Relaxed structures from a DFT study of B2H6 adsorbed on bare Ta(110)

They can include metastable forms and reference structures, such as a clean host or a free molecule. Learned potentials proposed many of the starting structures, and made any amorphous part.

A slab (B2H6Ta64), relaxed in r2SCAN+rVV10 with the first 32 atoms held:
72
Lattice="11.4097 0 0 -3.8032 10.7572 0 0 0 28" pbc="T T F"
Ta 0.951 1.345 5
Ta 3.803 1.345 5
Ta 6.656 1.345 5
Ta 9.508 1.345 5
Ta 0 4.034 5
Ta 2.852 4.034 5
Ta 5.705 4.034 5
Ta 8.557 4.034 5
Ta -0.951 6.723 5
Ta 1.902 6.723 5
Ta 4.754 6.723 5
Ta 7.606 6.723 5
Ta -1.902 9.412 5
Ta 0.951 9.412 5
Ta 3.803 9.412 5
Ta 6.656 9.412 5
Ta 0 0 7.329
Ta 2.852 0 7.329
Ta 5.705 0 7.329
Ta 8.557 0 7.329
Ta -0.951 2.689 7.329
Ta 1.902 2.689 7.329
Ta 4.754 2.689 7.329
Ta 7.606 2.689 7.329
Ta -1.902 5.379 7.329
Ta 0.951 5.379 7.329
Ta 3.803 5.379 7.329
Ta 6.656 5.379 7.329
Ta -2.852 8.068 7.329
Ta 0 8.068 7.329
Ta 2.852 8.068 7.329
Ta 5.705 8.068 7.329
Ta 0.951 1.338 9.637
Ta 9.514 1.342 9.643
Ta 6.65 1.351 9.636
Ta 0.003 4.014 9.625
Ta 2.851 4.027 9.625
Ta 5.714 4.032 9.65
Ta -1.908 9.411 9.646
Ta 3.811 9.442 9.608
Ta 6.652 9.406 9.65
Ta 3.801 1.349 9.653
Ta 8.563 4.03 9.651
Ta -0.95 6.727 9.675
Ta 1.898 6.713 9.66
Ta 4.758 6.742 9.665
Ta 7.618 6.717 9.669
Ta 0.938 9.421 9.65
Ta 5.649 0.045 11.887
Ta 8.533 0.021 11.885
Ta -0.922 2.673 11.891
Ta 1.937 2.689 11.868
Ta 4.809 2.686 11.889
Ta 7.625 2.66 11.887
Ta 6.725 5.346 11.923
Ta -1.853 5.355 11.882
Ta 3.802 5.384 11.945
Ta -0.01 8.111 11.928
Ta 2.869 8.137 11.867
Ta 8.542 8.06 11.927
Ta -0.994 10.747 11.891
Ta 7.579 10.752 11.877
Ta 0.964 5.295 11.958
Ta 5.659 8.085 11.953
H 7.082 7.079 12.969
H 1.669 7.875 13.429
B 2.224 6.646 13.529
B 4.016 6.853 13.739
H 4.477 5.666 13.803
H 1.323 5.901 13.953
H 4.64 7.508 14.535
H 2.875 6.777 14.636

A slab (B2H6Ta64), relaxed in r2SCAN+rVV10 with the first 32 atoms held:
72
Lattice="11.4097 0 0 -3.8032 10.7572 0 0 0 28" pbc="T T F"
Ta 0.951 1.345 5
Ta 3.803 1.345 5
Ta 6.656 1.345 5
Ta 9.508 1.345 5
Ta 0 4.034 5
Ta 2.852 4.034 5
Ta 5.705 4.034 5
Ta 8.557 4.034 5
Ta -0.951 6.723 5
Ta 1.902 6.723 5
Ta 4.754 6.723 5
Ta 7.606 6.723 5
Ta -1.902 9.412 5
Ta 0.951 9.412 5
Ta 3.803 9.412 5
Ta 6.656 9.412 5
Ta 0 0 7.329
Ta 2.852 0 7.329
Ta 5.705 0 7.329
Ta 8.557 0 7.329
Ta -0.951 2.689 7.329
Ta 1.902 2.689 7.329
Ta 4.754 2.689 7.329
Ta 7.606 2.689 7.329
Ta -1.902 5.379 7.329
Ta 0.951 5.379 7.329
Ta 3.803 5.379 7.329
Ta 6.656 5.379 7.329
Ta -2.852 8.068 7.329
Ta 0 8.068 7.329
Ta 2.852 8.068 7.329
Ta 5.705 8.068 7.329
Ta 3.794 1.347 9.646
Ta 6.628 1.341 9.61
Ta 0.027 4.038 9.61
Ta 2.861 4.032 9.646
Ta -0.943 6.72 9.648
Ta 1.91 6.724 9.639
Ta 4.758 6.721 9.644
Ta -1.905 9.416 9.644
Ta 0.943 9.412 9.639
Ta 3.795 9.416 9.649
Ta 0.95 1.341 9.658
Ta 9.491 1.336 9.658
Ta 5.705 4.039 9.657
Ta 8.574 4.043 9.657
Ta 7.599 6.724 9.676
Ta 6.663 9.413 9.677
Ta 5.653 0.034 11.866
Ta 8.488 0.027 11.925
Ta 1.953 2.648 11.895
Ta -0.899 2.711 11.926
Ta 4.701 2.731 11.895
Ta 7.552 2.668 11.924
Ta 1.002 5.346 11.866
Ta -1.832 5.354 11.924
Ta 3.823 5.404 11.89
Ta -2.831 8.054 11.907
Ta 0.028 8.065 11.882
Ta 2.825 8.072 11.883
Ta 5.683 8.083 11.907
Ta -0.971 10.732 11.89
Ta 6.674 5.384 11.972
Ta 7.588 10.752 11.972
H 8.171 6.381 12.957
H 6.09 9.755 12.958
B 9.185 1.767 13.529
B 8.871 3.622 13.524
H 10.51 1.677 13.576
H 7.543 3.721 13.561
H 8.847 1.153 14.507
H 9.203 4.237 14.504

A slab (B2H6Ta64), relaxed in r2SCAN+rVV10 with the first 32 atoms held:
72
Lattice="11.4097 0 0 -3.8032 10.7572 0 0 0 28" pbc="T T F"
Ta 0.951 1.345 5
Ta 3.803 1.345 5
Ta 6.656 1.345 5
Ta 9.508 1.345 5
Ta 0 4.034 5
Ta 2.852 4.034 5
Ta 5.705 4.034 5
Ta 8.557 4.034 5
Ta -0.951 6.723 5
Ta 1.902 6.723 5
Ta 4.754 6.723 5
Ta 7.606 6.723 5
Ta -1.902 9.412 5
Ta 0.951 9.412 5
Ta 3.803 9.412 5
Ta 6.656 9.412 5
Ta 0 0 7.329
Ta 2.852 0 7.329
Ta 5.705 0 7.329
Ta 8.557 0 7.329
Ta -0.951 2.689 7.329
Ta 1.902 2.689 7.329
Ta 4.754 2.689 7.329
Ta 7.606 2.689 7.329
Ta -1.902 5.379 7.329
Ta 0.951 5.379 7.329
Ta 3.803 5.379 7.329
Ta 6.656 5.379 7.329
Ta -2.852 8.068 7.329
Ta 0 8.068 7.329
Ta 2.852 8.068 7.329
Ta 5.705 8.068 7.329
Ta 0.956 1.34 9.643
Ta 3.808 1.35 9.65
Ta -0.008 4.037 9.636
Ta 2.827 4.017 9.608
Ta 8.562 4.026 9.649
Ta 7.613 6.727 9.625
Ta -1.895 9.415 9.637
Ta 0.95 9.419 9.646
Ta 6.675 9.417 9.625
Ta 6.665 1.336 9.669
Ta 9.513 1.34 9.651
Ta 5.689 4.024 9.665
Ta -0.956 6.724 9.653
Ta 1.89 6.733 9.65
Ta 4.762 6.73 9.66
Ta 3.801 9.41 9.676
Ta 2.849 0.027 11.877
Ta 5.708 0.015 11.927
Ta 7.661 2.635 11.922
Ta -0.916 2.681 11.887
Ta 1.874 2.705 11.884
Ta -1.879 5.327 11.889
Ta 3.743 5.339 11.867
Ta 0.891 5.415 11.887
Ta 6.65 5.378 11.945
Ta -2.839 8.034 11.868
Ta -0.003 8.111 11.891
Ta 2.81 8.062 11.929
Ta -3.777 10.735 11.892
Ta 4.794 10.718 11.882
Ta 4.724 2.727 11.952
Ta 5.79 8.084 11.958
H 6.148 1.719 12.968
H 3.592 6.561 13.427
B 4.934 6.446 13.53
B 5.336 4.686 13.738
H 6.609 4.65 13.805
H 5.339 7.545 13.952
H 4.926 3.883 14.538
H 5.021 5.79 14.636

A slab (B2H6Ta64), relaxed in r2SCAN+rVV10 with the first 32 atoms held:
72
Lattice="11.4097 0 0 -3.8032 10.7572 0 0 0 28" pbc="T T F"
Ta 0.951 1.345 5
Ta 3.803 1.345 5
Ta 6.656 1.345 5
Ta 9.508 1.345 5
Ta 0 4.034 5
Ta 2.852 4.034 5
Ta 5.705 4.034 5
Ta 8.557 4.034 5
Ta -0.951 6.723 5
Ta 1.902 6.723 5
Ta 4.754 6.723 5
Ta 7.606 6.723 5
Ta -1.902 9.412 5
Ta 0.951 9.412 5
Ta 3.803 9.412 5
Ta 6.656 9.412 5
Ta 0 0 7.329
Ta 2.852 0 7.329
Ta 5.705 0 7.329
Ta 8.557 0 7.329
Ta -0.951 2.689 7.329
Ta 1.902 2.689 7.329
Ta 4.754 2.689 7.329
Ta 7.606 2.689 7.329
Ta -1.902 5.379 7.329
Ta 0.951 5.379 7.329
Ta 3.803 5.379 7.329
Ta 6.656 5.379 7.329
Ta -2.852 8.068 7.329
Ta 0 8.068 7.329
Ta 2.852 8.068 7.329
Ta 5.705 8.068 7.329
Ta 0.955 1.334 9.647
Ta 9.504 1.338 9.625
Ta 6.656 1.359 9.621
Ta -0.009 4.015 9.594
Ta 5.7 4.043 9.647
Ta 8.546 4.03 9.631
Ta 3.808 9.417 9.634
Ta 6.669 9.416 9.633
Ta 3.805 1.345 9.65
Ta 2.855 4.032 9.655
Ta -0.95 6.73 9.665
Ta 1.912 6.729 9.665
Ta 4.757 6.722 9.658
Ta 7.609 6.724 9.664
Ta -1.889 9.411 9.659
Ta 0.95 9.406 9.67
Ta 0.86 5.224 11.843
Ta 2.816 0.02 11.893
Ta 8.585 0.013 11.873
Ta 5.664 0.088 11.857
Ta 1.938 2.638 11.891
Ta 4.761 2.721 11.902
Ta 7.596 2.678 11.881
Ta 10.45 2.656 11.862
Ta 6.691 5.332 11.899
Ta 9.462 5.403 11.89
Ta 5.762 8.042 11.889
Ta -2.843 8.102 11.896
Ta 7.59 10.753 11.9
Ta 3.777 5.423 11.998
Ta 2.929 8.152 12.009
Ta 0.058 8.007 12.128
H 1.589 9.258 12.907
H -0.495 6.208 12.953
H 4.375 7.145 12.97
B 1.953 6.527 13.238
B 1.546 7.864 14.147
H 0.296 8.118 14.165
H 1.657 6.549 14.513
H 2.111 8.493 14.987

A slab (B2H6Ta64), relaxed in r2SCAN+rVV10 with the first 32 atoms held:
72
Lattice="11.4097 0 0 -3.8032 10.7572 0 0 0 28" pbc="T T F"
Ta 0.951 1.345 5
Ta 3.803 1.345 5
Ta 6.656 1.345 5
Ta 9.508 1.345 5
Ta 0 4.034 5
Ta 2.852 4.034 5
Ta 5.705 4.034 5
Ta 8.557 4.034 5
Ta -0.951 6.723 5
Ta 1.902 6.723 5
Ta 4.754 6.723 5
Ta 7.606 6.723 5
Ta -1.902 9.412 5
Ta 0.951 9.412 5
Ta 3.803 9.412 5
Ta 6.656 9.412 5
Ta 0 0 7.329
Ta 2.852 0 7.329
Ta 5.705 0 7.329
Ta 8.557 0 7.329
Ta -0.951 2.689 7.329
Ta 1.902 2.689 7.329
Ta 4.754 2.689 7.329
Ta 7.606 2.689 7.329
Ta -1.902 5.379 7.329
Ta 0.951 5.379 7.329
Ta 3.803 5.379 7.329
Ta 6.656 5.379 7.329
Ta -2.852 8.068 7.329
Ta 0 8.068 7.329
Ta 2.852 8.068 7.329
Ta 5.705 8.068 7.329
Ta 0.964 1.324 9.634
Ta 6.666 1.347 9.648
Ta -0.96 6.728 9.647
Ta 1.888 6.736 9.639
Ta 4.746 6.718 9.642
Ta 7.603 6.725 9.633
Ta -1.905 9.402 9.648
Ta 3.801 9.416 9.641
Ta 6.652 9.405 9.625
Ta 3.821 1.34 9.652
Ta 9.523 1.35 9.652
Ta 0.003 4.029 9.678
Ta 2.864 4.04 9.654
Ta 5.711 4.028 9.662
Ta 8.557 4.039 9.66
Ta 0.956 9.415 9.651
Ta 5.734 0.018 11.895
Ta 1.95 2.583 11.901
Ta -0.928 2.694 11.944
Ta 7.653 2.655 11.89
Ta 3.804 5.369 11.93
Ta 6.649 5.387 11.912
Ta 9.474 5.414 11.871
Ta -0.033 8.089 11.896
Ta 2.808 8.098 11.872
Ta 5.702 8.072 11.871
Ta 8.517 8.06 11.895
Ta -3.782 10.722 11.86
Ta -0.899 10.705 11.878
Ta 4.757 10.751 11.879
Ta 4.769 2.711 11.953
Ta 0.951 5.438 11.979
H 5.252 4.415 12.977
H -0.362 4.424 13.112
H 0.562 2.381 13.344
H 2.388 5.578 13.354
B 2.415 4.195 13.543
B 0.734 3.685 13.704
H 2.921 4.174 14.632
H 0.342 3.659 14.834

A slab (B2H6Ta64), relaxed in r2SCAN+rVV10 with the first 32 atoms held:
72
Lattice="11.4097 0 0 -3.8032 10.7572 0 0 0 28" pbc="T T F"
Ta 0.951 1.345 5
Ta 3.803 1.345 5
Ta 6.656 1.345 5
Ta 9.508 1.345 5
Ta 0 4.034 5
Ta 2.852 4.034 5
Ta 5.705 4.034 5
Ta 8.557 4.034 5
Ta -0.951 6.723 5
Ta 1.902 6.723 5
Ta 4.754 6.723 5
Ta 7.606 6.723 5
Ta -1.902 9.412 5
Ta 0.951 9.412 5
Ta 3.803 9.412 5
Ta 6.656 9.412 5
Ta 0 0 7.329
Ta 2.852 0 7.329
Ta 5.705 0 7.329
Ta 8.557 0 7.329
Ta -0.951 2.689 7.329
Ta 1.902 2.689 7.329
Ta 4.754 2.689 7.329
Ta 7.606 2.689 7.329
Ta -1.902 5.379 7.329
Ta 0.951 5.379 7.329
Ta 3.803 5.379 7.329
Ta 6.656 5.379 7.329
Ta -2.852 8.068 7.329
Ta 0 8.068 7.329
Ta 2.852 8.068 7.329
Ta 5.705 8.068 7.329
Ta 3.805 1.332 9.641
Ta 6.673 1.338 9.65
Ta 0.949 1.35 9.632
Ta 9.514 1.351 9.636
Ta 0.006 4.047 9.65
Ta 2.853 4.026 9.647
Ta 5.726 4.031 9.647
Ta 8.567 4.036 9.642
Ta -1.915 9.421 9.641
Ta 0.943 9.417 9.648
Ta 3.798 9.418 9.634
Ta 6.647 9.407 9.645
Ta -0.962 6.735 9.653
Ta 1.894 6.718 9.684
Ta 4.752 6.722 9.656
Ta 7.6 6.717 9.657
Ta 0.001 0.014 11.869
Ta 2.816 0.013 11.89
Ta 8.54 0.012 11.86
Ta 4.839 2.621 11.852
Ta -0.935 2.719 11.876
Ta 1.926 2.681 11.898
Ta 7.666 2.683 11.897
Ta 0.907 5.408 11.95
Ta 6.656 5.365 11.912
Ta 9.483 5.382 11.894
Ta 5.703 8.038 11.919
Ta -0.052 8.131 11.873
Ta 8.534 8.091 11.887
Ta 1.889 10.755 11.904
Ta 3.804 5.286 11.962
Ta 2.849 8.131 11.97
H 3.494 3.535 12.937
H 1.522 7.182 13.127
H 4.287 8.308 13.329
H 2.363 5.211 13.39
B 4.306 6.916 13.557
B 2.605 6.457 13.753
H 4.842 6.948 14.632
H 2.213 6.471 14.882

A slab (B2H6Ta64), relaxed in rev-vdW-DF2 with the first 32 atoms held:
72
Lattice="11.4314 0 0 -3.8105 10.7776 0 0 0 28.0532" pbc="T T F"
Ta 0.953 1.348 5.01
Ta 3.81 1.348 5.01
Ta 6.669 1.348 5.01
Ta 9.526 1.348 5.01
Ta 0 4.042 5.01
Ta 2.857 4.042 5.01
Ta 5.716 4.042 5.01
Ta 8.573 4.042 5.01
Ta -0.953 6.736 5.01
Ta 1.906 6.736 5.01
Ta 4.763 6.736 5.01
Ta 7.621 6.736 5.01
Ta -1.906 9.43 5.01
Ta 0.953 9.43 5.01
Ta 3.81 9.43 5.01
Ta 6.669 9.43 5.01
Ta 0 0 7.343
Ta 2.857 0 7.343
Ta 5.716 0 7.343
Ta 8.573 0 7.343
Ta -0.953 2.694 7.343
Ta 1.906 2.694 7.343
Ta 4.763 2.694 7.343
Ta 7.621 2.694 7.343
Ta -1.906 5.389 7.343
Ta 0.953 5.389 7.343
Ta 3.81 5.389 7.343
Ta 6.669 5.389 7.343
Ta -2.857 8.083 7.343
Ta 0 8.083 7.343
Ta 2.857 8.083 7.343
Ta 5.716 8.083 7.343
Ta 6.644 1.344 9.629
Ta 0.024 4.045 9.63
Ta 0.953 1.344 9.676
Ta 3.802 1.35 9.662
Ta 9.51 1.34 9.681
Ta 2.866 4.039 9.662
Ta 5.715 4.045 9.676
Ta 8.589 4.049 9.68
Ta -0.945 6.732 9.665
Ta 1.913 6.737 9.658
Ta 4.769 6.731 9.664
Ta 7.613 6.736 9.697
Ta -1.911 9.436 9.664
Ta 0.945 9.429 9.657
Ta 3.803 9.434 9.665
Ta 6.676 9.431 9.697
Ta 5.674 0.034 11.884
Ta 8.508 0.031 11.944
Ta 1.952 2.652 11.911
Ta 4.715 2.737 11.911
Ta 7.572 2.678 11.95
Ta -1.839 5.359 11.943
Ta 0.995 5.355 11.884
Ta 3.828 5.414 11.906
Ta -2.838 8.07 11.928
Ta 0.027 8.075 11.897
Ta 2.832 8.092 11.897
Ta 5.696 8.096 11.928
Ta -0.97 10.753 11.906
Ta -0.906 2.711 11.951
Ta 6.674 5.403 11.984
Ta 7.616 10.763 11.982
H 8.188 6.385 12.982
H 6.102 9.783 12.982
H 10.524 1.682 13.62
B 9.203 1.774 13.567
B 8.891 3.622 13.565
H 7.567 3.719 13.612
H 8.846 1.155 14.543
H 9.243 4.24 14.543

A slab (B2H6Ta64), relaxed in vdW-DF2 with the first 32 atoms held:
72
Lattice="11.7143 0 0 -3.9048 11.0444 0 0 0 28.7476" pbc="T T F"
Ta 0.976 1.381 5.134
Ta 3.905 1.381 5.134
Ta 6.834 1.381 5.134
Ta 9.762 1.381 5.134
Ta 0 4.142 5.134
Ta 2.928 4.142 5.134
Ta 5.857 4.142 5.134
Ta 8.786 4.142 5.134
Ta -0.976 6.902 5.134
Ta 1.953 6.902 5.134
Ta 4.881 6.902 5.134
Ta 7.809 6.902 5.134
Ta -1.953 9.663 5.134
Ta 0.976 9.663 5.134
Ta 3.905 9.663 5.134
Ta 6.834 9.663 5.134
Ta 0 0 7.525
Ta 2.928 0 7.525
Ta 5.857 0 7.525
Ta 8.786 0 7.525
Ta -0.976 2.761 7.525
Ta 1.953 2.761 7.525
Ta 4.881 2.761 7.525
Ta 7.809 2.761 7.525
Ta -1.953 5.523 7.525
Ta 0.976 5.523 7.525
Ta 3.905 5.523 7.525
Ta 6.834 5.523 7.525
Ta -2.928 8.283 7.525
Ta 0 8.283 7.525
Ta 2.928 8.283 7.525
Ta 5.857 8.283 7.525
Ta 0.978 1.376 9.916
Ta 3.898 1.383 9.904
Ta 6.814 1.38 9.876
Ta 9.746 1.376 9.92
Ta 0.02 4.141 9.877
Ta 2.937 4.139 9.905
Ta 5.857 4.146 9.916
Ta 8.802 4.145 9.919
Ta -0.966 6.895 9.903
Ta 1.958 6.903 9.895
Ta 4.883 6.899 9.902
Ta 7.802 6.903 9.927
Ta -1.954 9.667 9.902
Ta 0.972 9.663 9.895
Ta 3.896 9.671 9.902
Ta 6.842 9.663 9.927
Ta 5.823 0.042 12.173
Ta 8.721 0.052 12.226
Ta 1.998 2.711 12.197
Ta 4.838 2.811 12.198
Ta -1.884 5.467 12.227
Ta 1.013 5.478 12.173
Ta 3.921 5.555 12.197
Ta 6.814 5.574 12.248
Ta -2.9 8.251 12.211
Ta 0.032 8.264 12.182
Ta 2.899 8.301 12.182
Ta 5.83 8.313 12.211
Ta -3.882 10.99 12.248
Ta -0.989 11.011 12.196
Ta -0.939 2.756 12.262
Ta 7.775 2.763 12.262
H 8.406 6.52 13.249
H 6.24 10.045 13.248
B 9.452 1.833 13.927
B 9.101 3.689 13.925
H 10.733 1.776 13.996
H 7.821 3.743 13.998
H 9.054 1.222 14.874
H 9.501 4.298 14.872

A slab (B2H6Ta64), relaxed in RPBE with the first 32 atoms held:
72
Lattice="11.5683 0 0 -3.8561 10.9067 0 0 0 28.3892" pbc="T T F"
Ta 0.964 1.364 5.07
Ta 3.856 1.364 5.07
Ta 6.748 1.364 5.07
Ta 9.64 1.364 5.07
Ta 0 4.09 5.07
Ta 2.892 4.09 5.07
Ta 5.784 4.09 5.07
Ta 8.676 4.09 5.07
Ta -0.964 6.816 5.07
Ta 1.928 6.816 5.07
Ta 4.82 6.816 5.07
Ta 7.712 6.816 5.07
Ta -1.928 9.543 5.07
Ta 0.964 9.543 5.07
Ta 3.856 9.543 5.07
Ta 6.748 9.543 5.07
Ta 0 0 7.431
Ta 2.892 0 7.431
Ta 5.784 0 7.431
Ta 8.676 0 7.431
Ta -0.964 2.726 7.431
Ta 1.928 2.726 7.431
Ta 4.82 2.726 7.431
Ta 7.712 2.726 7.431
Ta -1.928 5.454 7.431
Ta 0.964 5.454 7.431
Ta 3.856 5.454 7.431
Ta 6.748 5.454 7.431
Ta -2.892 8.18 7.431
Ta 0 8.18 7.431
Ta 2.892 8.18 7.431
Ta 5.784 8.18 7.431
Ta 6.724 1.36 9.746
Ta 0.963 1.359 9.791
Ta 3.847 1.366 9.783
Ta 9.623 1.357 9.793
Ta 0.022 4.092 9.75
Ta 2.899 4.089 9.784
Ta 5.783 4.096 9.792
Ta 8.692 4.097 9.791
Ta -0.956 6.812 9.78
Ta 1.936 6.817 9.774
Ta 4.825 6.814 9.779
Ta 7.704 6.817 9.808
Ta -1.932 9.546 9.778
Ta 0.958 9.543 9.773
Ta 3.85 9.548 9.781
Ta 6.756 9.543 9.808
Ta 5.743 0.036 12.017
Ta 1.967 2.68 12.044
Ta 4.771 2.774 12.044
Ta 1.006 5.417 12.018
Ta 3.879 5.484 12.041
Ta 0.03 8.171 12.031
Ta 2.867 8.191 12.032
Ta -0.984 10.879 12.04
Ta 8.62 0.035 12.081
Ta -0.933 2.744 12.101
Ta 7.665 2.703 12.089
Ta -1.864 5.426 12.077
Ta 6.762 5.468 12.117
Ta -2.873 8.16 12.058
Ta 5.765 8.2 12.061
Ta 7.707 10.884 12.107
H 8.295 6.461 13.113
H 6.172 9.905 13.116
B 9.299 1.818 13.732
B 8.967 3.688 13.71
H 7.636 3.76 13.746
H 10.613 1.781 13.818
H 8.947 1.227 14.726
H 9.29 4.274 14.717

A slab (Ta64), relaxed in RPBE with the first 32 atoms held:
64
Lattice="11.5683 0 0 -3.8561 10.9067 0 0 0 28.3892" pbc="T T F"
Ta 0.964 1.364 5.07
Ta 3.856 1.364 5.07
Ta 6.748 1.364 5.07
Ta 9.64 1.364 5.07
Ta 0 4.09 5.07
Ta 2.892 4.09 5.07
Ta 5.784 4.09 5.07
Ta 8.676 4.09 5.07
Ta -0.964 6.816 5.07
Ta 1.928 6.816 5.07
Ta 4.82 6.816 5.07
Ta 7.712 6.816 5.07
Ta -1.928 9.543 5.07
Ta 0.964 9.543 5.07
Ta 3.856 9.543 5.07
Ta 6.748 9.543 5.07
Ta 0 0 7.431
Ta 2.892 0 7.431
Ta 5.784 0 7.431
Ta 8.676 0 7.431
Ta -0.964 2.726 7.431
Ta 1.928 2.726 7.431
Ta 4.82 2.726 7.431
Ta 7.712 2.726 7.431
Ta -1.928 5.454 7.431
Ta 0.964 5.454 7.431
Ta 3.856 5.454 7.431
Ta 6.748 5.454 7.431
Ta -2.892 8.18 7.431
Ta 0 8.18 7.431
Ta 2.892 8.18 7.431
Ta 5.784 8.18 7.431
Ta 0.964 1.364 9.784
Ta 3.856 1.364 9.784
Ta 6.748 1.364 9.783
Ta 9.64 1.364 9.784
Ta 0 4.09 9.784
Ta 2.893 4.09 9.784
Ta 5.784 4.09 9.784
Ta 8.676 4.09 9.784
Ta -0.964 6.816 9.784
Ta 1.928 6.816 9.784
Ta 4.82 6.816 9.784
Ta 7.712 6.816 9.784
Ta -1.928 9.543 9.784
Ta 0.964 9.543 9.784
Ta 3.856 9.543 9.784
Ta 6.748 9.543 9.784
Ta 0 0 12.038
Ta 2.892 0 12.038
Ta 5.785 0 12.038
Ta 8.676 0 12.038
Ta -0.964 2.727 12.038
Ta 1.928 2.726 12.038
Ta 4.82 2.726 12.038
Ta 7.713 2.726 12.038
Ta -1.927 5.453 12.038
Ta 0.964 5.454 12.038
Ta 3.857 5.453 12.038
Ta 6.748 5.454 12.038
Ta -2.893 8.18 12.038
Ta 0.001 8.18 12.038
Ta 2.892 8.179 12.038
Ta 5.784 8.18 12.038
